Relaxed surfaces of AgInCr4S8 (F-43m)

Miller indices refer to the conventional cell with roughly a = 10.3 Å. A slab's termination, or an adsorbate's site, needn't be the most stable one. Unless it was free, the lattice is the bulk crystal's, which may come from another functional.

A (110) slab with N added as an adsorbate (2 Ag, 8 Cr, 2 In, 1 N and 16 S atoms, net moment 21 μB), relaxed in RPBE with the first 17 atoms held:
29
Lattice="7.3499 0 0 0 10.3943 0 0 0 22.1927" pbc="T T F"
S 0 6.128 6.023
S 0 1.542 6.469
Cr 0 3.945 6.647
In 0 7.783 7.871
S 1.999 9.358 7.932
S 5.351 9.358 7.932
Ag 3.675 5.021 8.064
Cr 1.622 1.295 8.219
Cr 5.728 1.295 8.219
S 1.631 3.692 8.199
S 5.719 3.692 8.199
S 3.675 1.182 9.563
Cr 3.675 9.128 9.66
S 3.675 6.744 9.829
S 0 1.547 9.864
Cr 0 3.931 10.033
S 0 6.379 10.129
S 5.365 8.943 11.417
Cr 5.252 6.538 11.47
S 2.055 8.891 11.481
S 5.633 4.195 11.735
Ag 0.065 10.303 11.721
In 3.637 2.631 11.8
S 1.579 4.089 11.861
Cr 1.652 6.533 11.987
Cr 3.746 9.133 12.931
N 0.562 6.743 13.065
S 3.681 6.785 13.275
S 3.727 0.869 13.629

A (110) slab with N added as an adsorbate (2 Ag, 8 Cr, 2 In, 1 N and 16 S atoms, net moment 22.7 μB), relaxed in RPBE with the first 17 atoms held:
29
Lattice="7.3499 0 0 0 10.3943 0 0 0 22.1927" pbc="T T F"
S 0 6.128 6.023
S 0 1.542 6.469
Cr 0 3.945 6.647
In 0 7.783 7.871
S 1.999 9.358 7.932
S 5.351 9.358 7.932
Ag 3.675 5.021 8.064
Cr 1.622 1.295 8.219
Cr 5.728 1.295 8.219
S 1.631 3.692 8.199
S 5.719 3.692 8.199
S 3.675 1.182 9.563
Cr 3.675 9.128 9.66
S 3.675 6.744 9.829
S 0 1.547 9.864
Cr 0 3.931 10.033
S 0 6.379 10.129
Cr 2.038 6.502 11.49
Cr 5.301 6.488 11.483
S 2.016 8.93 11.504
S 5.32 8.915 11.509
Ag 7.336 10.288 11.687
In 3.665 2.615 11.75
S 1.661 4.164 11.786
S 5.678 4.162 11.773
Cr 3.663 9.287 12.973
S 3.663 6.534 13.357
S 3.663 0.972 13.679
N 3.737 8.047 14.146

A (110) slab (2 Ag, 8 Cr, 2 In and 16 S atoms, net moment 24 μB), relaxed in RPBE with the first 17 atoms held:
28
Lattice="7.3499 0 0 0 10.3943 0 0 0 22.1927" pbc="T T F"
S 0 6.128 6.023
S 0 1.542 6.469
Cr 0 3.945 6.647
In 0 7.783 7.871
S 1.999 9.358 7.932
S 5.351 9.358 7.932
Ag 3.675 5.021 8.064
Cr 1.622 1.295 8.219
Cr 5.728 1.295 8.219
S 1.631 3.692 8.199
S 5.719 3.692 8.199
S 3.675 1.182 9.563
Cr 3.675 9.128 9.66
S 3.675 6.744 9.829
S 0 1.547 9.864
Cr 0 3.931 10.033
S 0 6.379 10.129
Cr 2.055 6.495 11.474
Cr 5.299 6.491 11.472
S 2.045 8.893 11.498
S 5.306 8.889 11.499
Ag 0 10.224 11.635
In 3.673 2.588 11.827
S 1.675 4.168 11.762
S 5.676 4.163 11.765
Cr 3.674 9.145 13.051
S 3.677 6.739 13.22
S 3.676 0.935 13.674

A (110) slab with H added as an adsorbate (2 Ag, 8 Cr, 1 H, 2 In and 16 S atoms, net moment 25 μB), relaxed in r2SCAN with the first 17 atoms held:
29
Lattice="7.2446 0 0 0 10.2454 0 0 0 22.0519" pbc="T T F"
S 0 6.06 6.016
S 0 1.484 6.425
Cr 0 3.872 6.583
In 0 7.669 7.841
S 1.964 9.204 7.899
S 5.281 9.204 7.899
Ag 3.622 4.987 8.005
S 1.623 3.655 8.13
S 5.621 3.655 8.13
Cr 1.61 1.277 8.155
Cr 5.634 1.277 8.155
S 3.622 1.178 9.516
Cr 3.622 8.998 9.613
S 0 1.514 9.789
S 3.622 6.637 9.763
Cr 0 3.875 9.939
S 0 6.301 10.036
Cr 2.002 6.419 11.434
S 2.014 8.788 11.445
S 5.234 8.836 11.449
Cr 5.276 6.5 11.454
Ag 0.019 10.114 11.547
S 5.425 4.008 11.584
In 3.354 2.358 11.736
S 1.572 4.059 11.719
H 6.028 3.735 12.758
Cr 3.62 8.977 13.015
S 3.634 6.626 13.193
S 3.612 0.936 13.647

A (110) slab with H added as an adsorbate (2 Ag, 8 Cr, 1 H, 2 In and 16 S atoms, net moment 23 μB), relaxed in r2SCAN with the first 17 atoms held:
29
Lattice="7.2446 0 0 0 10.2454 0 0 0 22.0519" pbc="T T F"
S 0 6.06 6.016
S 0 1.484 6.425
Cr 0 3.872 6.583
In 0 7.669 7.841
S 1.964 9.204 7.899
S 5.281 9.204 7.899
Ag 3.622 4.987 8.005
S 1.623 3.655 8.13
S 5.621 3.655 8.13
Cr 1.61 1.277 8.155
Cr 5.634 1.277 8.155
S 3.622 1.178 9.516
Cr 3.622 8.998 9.613
S 0 1.514 9.789
S 3.622 6.637 9.763
Cr 0 3.875 9.939
S 0 6.301 10.036
Cr 2.01 6.397 11.386
Cr 5.234 6.397 11.387
S 1.968 8.763 11.444
S 5.28 8.764 11.445
Ag 0.002 10.148 11.572
In 3.623 2.58 11.678
S 1.65 4.084 11.652
S 5.595 4.084 11.653
Cr 3.623 9.074 12.924
S 3.622 6.615 13.061
S 3.616 0.965 13.497
H 3.623 8.741 14.472

A (110) slab with H added as an adsorbate (2 Ag, 8 Cr, 1 H, 2 In and 16 S atoms, net moment 25 μB), relaxed in r2SCAN with the first 17 atoms held:
29
Lattice="7.2446 0 0 0 10.2454 0 0 0 22.0519" pbc="T T F"
S 0 6.06 6.016
S 0 1.484 6.425
Cr 0 3.872 6.583
In 0 7.669 7.841
S 1.964 9.204 7.899
S 5.281 9.204 7.899
Ag 3.622 4.987 8.005
S 1.623 3.655 8.13
S 5.621 3.655 8.13
Cr 1.61 1.277 8.155
Cr 5.634 1.277 8.155
S 3.622 1.178 9.516
Cr 3.622 8.998 9.613
S 0 1.514 9.789
S 3.622 6.637 9.763
Cr 0 3.875 9.939
S 0 6.301 10.036
Cr 1.923 6.405 11.404
Cr 5.321 6.404 11.409
S 2.009 8.798 11.459
S 5.225 8.801 11.472
Ag 7.242 10.106 11.535
In 3.619 2.638 11.592
S 1.618 4.072 11.706
S 5.625 4.069 11.706
Cr 3.608 9.166 13.012
S 3.619 6.676 13.2
S 3.604 1.063 13.501
H 3.598 5.826 14.242

A (110) slab with H added as an adsorbate (2 Ag, 8 Cr, 1 H, 2 In and 16 S atoms, net moment 23 μB), relaxed in r2SCAN with the first 17 atoms held:
29
Lattice="7.2446 0 0 0 10.2454 0 0 0 22.0519" pbc="T T F"
S 0 6.06 6.016
S 0 1.484 6.425
Cr 0 3.872 6.583
In 0 7.669 7.841
S 1.964 9.204 7.899
S 5.281 9.204 7.899
Ag 3.622 4.987 8.005
S 1.623 3.655 8.13
S 5.621 3.655 8.13
Cr 1.61 1.277 8.155
Cr 5.634 1.277 8.155
S 3.622 1.178 9.516
Cr 3.622 8.998 9.613
S 0 1.514 9.789
S 3.622 6.637 9.763
Cr 0 3.875 9.939
S 0 6.301 10.036
Cr 5.223 6.421 11.365
S 2.058 8.8 11.438
S 5.301 8.797 11.356
S 5.563 4.097 11.638
Cr 1.91 6.402 11.572
Ag 0.064 10.12 11.563
In 3.601 2.568 11.693
S 1.608 4.031 11.709
H 0.711 6.615 12.66
Cr 3.727 8.985 12.919
S 3.66 6.647 13.173
S 3.75 0.902 13.506

A (110) slab (2 Ag, 8 Cr, 2 In and 16 S atoms, net moment 24 μB), relaxed in r2SCAN with the first 17 atoms held:
28
Lattice="7.2446 0 0 0 10.2454 0 0 0 22.0519" pbc="T T F"
S 0 6.06 6.016
S 0 1.484 6.425
Cr 0 3.872 6.583
In 0 7.669 7.841
S 1.964 9.204 7.899
S 5.281 9.204 7.899
Ag 3.622 4.987 8.005
S 1.623 3.655 8.13
S 5.621 3.655 8.13
Cr 1.61 1.277 8.155
Cr 5.634 1.277 8.155
S 3.622 1.178 9.516
Cr 3.622 8.998 9.613
S 0 1.514 9.789
S 3.622 6.637 9.763
Cr 0 3.875 9.939
S 0 6.301 10.036
Cr 2.012 6.399 11.397
Cr 5.232 6.398 11.396
S 1.997 8.776 11.42
S 5.244 8.776 11.424
Ag 7.242 10.106 11.54
In 3.622 2.545 11.712
S 1.658 4.08 11.653
S 5.585 4.082 11.651
Cr 3.619 8.993 12.97
S 3.622 6.606 13.127
S 3.626 0.936 13.538

A (110) slab (2 Ag, 8 Cr, 2 In and 16 S atoms, net moment 24 μB), relaxed in HSE06+D4 with the first 17 atoms held:
28
Lattice="7.2446 0 0 0 10.2454 0 0 0 22.0519" pbc="T T F"
S 0 6.06 6.016
S 0 1.484 6.425
Cr 0 3.872 6.583
In 0 7.669 7.841
S 1.964 9.204 7.899
S 5.281 9.204 7.899
Ag 3.622 4.987 8.005
S 1.623 3.655 8.13
S 5.621 3.655 8.13
Cr 1.61 1.277 8.155
Cr 5.634 1.277 8.155
S 3.622 1.178 9.516
Cr 3.622 8.998 9.613
S 0 1.514 9.789
S 3.622 6.637 9.763
Cr 0 3.875 9.939
S 0 6.301 10.036
Cr 2.007 6.398 11.378
Cr 5.238 6.398 11.378
S 1.996 8.765 11.388
S 5.249 8.765 11.388
Ag 0 10.104 11.538
S 1.666 4.085 11.624
S 5.579 4.085 11.624
In 3.622 2.565 11.662
Cr 3.622 9.002 12.927
S 3.622 6.614 13.085
S 3.622 0.95 13.464

A (110) slab with H added as an adsorbate (2 Ag, 8 Cr, 1 H, 2 In and 16 S atoms, net moment 25 μB), relaxed in HSE06+D4 with the first 17 atoms held:
29
Lattice="7.2446 0 0 0 10.2454 0 0 0 22.0519" pbc="T T F"
S 0 6.06 6.016
S 0 1.484 6.425
Cr 0 3.872 6.583
In 0 7.669 7.841
S 1.964 9.204 7.899
S 5.281 9.204 7.899
Ag 3.622 4.987 8.005
S 1.623 3.655 8.13
S 5.621 3.655 8.13
Cr 1.61 1.277 8.155
Cr 5.634 1.277 8.155
S 3.622 1.178 9.516
Cr 3.622 8.998 9.613
S 0 1.514 9.789
S 3.622 6.637 9.763
Cr 0 3.875 9.939
S 0 6.301 10.036
Cr 2.012 6.432 11.387
S 2.001 8.787 11.386
S 5.217 8.856 11.442
Cr 5.332 6.493 11.527
S 5.46 3.995 11.6
Ag 0.005 10.115 11.56
In 3.382 2.394 11.697
S 1.602 4.078 11.663
H 6.089 3.642 12.734
Cr 3.582 8.991 12.979
S 3.564 6.652 13.177
S 3.549 0.963 13.589
